Relaxed crystal structures

Rh3Ge (I4/mcm), relaxed in r2SCAN:
{"group": "I4/mcm", "cell": {"a": 5.212, "c": 8.187}, "sites": [["Rh", "4a", 0, 0, 0.25], ["Rh", "8h", 0.1872, 0.6872, 0], ["Ge", "4b", 0, 0.5, 0.25]]}

Ga3Ge (Fm-3m), relaxed in r2SCAN:
{"group": "Fm-3m", "cell": {"a": 6.646}, "sites": [["Ga", "4a", 0, 0, 0], ["Ga", "8c", 0.25, 0.25, 0.25], ["Ge", "4b", 0.5, 0.5, 0.5]]}

Ti3Ge (I-4), no spin, relaxed in r2SCAN:
{"group": "I-4", "cell": {"a": 10.201, "c": 5.14}, "sites": [["Ti", "8g", 0.0284, 0.144, 0.2312], ["Ti", "8g", 0.0838, 0.6076, 0.039], ["Ti", "8g", 0.1837, 0.7166, 0.4926], ["Ge", "8g", 0.0372, 0.2085, 0.7258]]}

Ir3Ge (I4/mcm), relaxed in r2SCAN:
{"group": "I4/mcm", "cell": {"a": 5.283, "c": 8.183}, "sites": [["Ir", "4a", 0, 0, 0.25], ["Ir", "8h", 0.1873, 0.6873, 0], ["Ge", "4b", 0, 0.5, 0.25]]}

Hf3Ge (Pm-3m), relaxed in r2SCAN:
{"group": "Pm-3m", "cell": {"a": 4.286}, "sites": [["Hf", "3c", 0, 0.5, 0.5], ["Ge", "1a", 0, 0, 0]]}
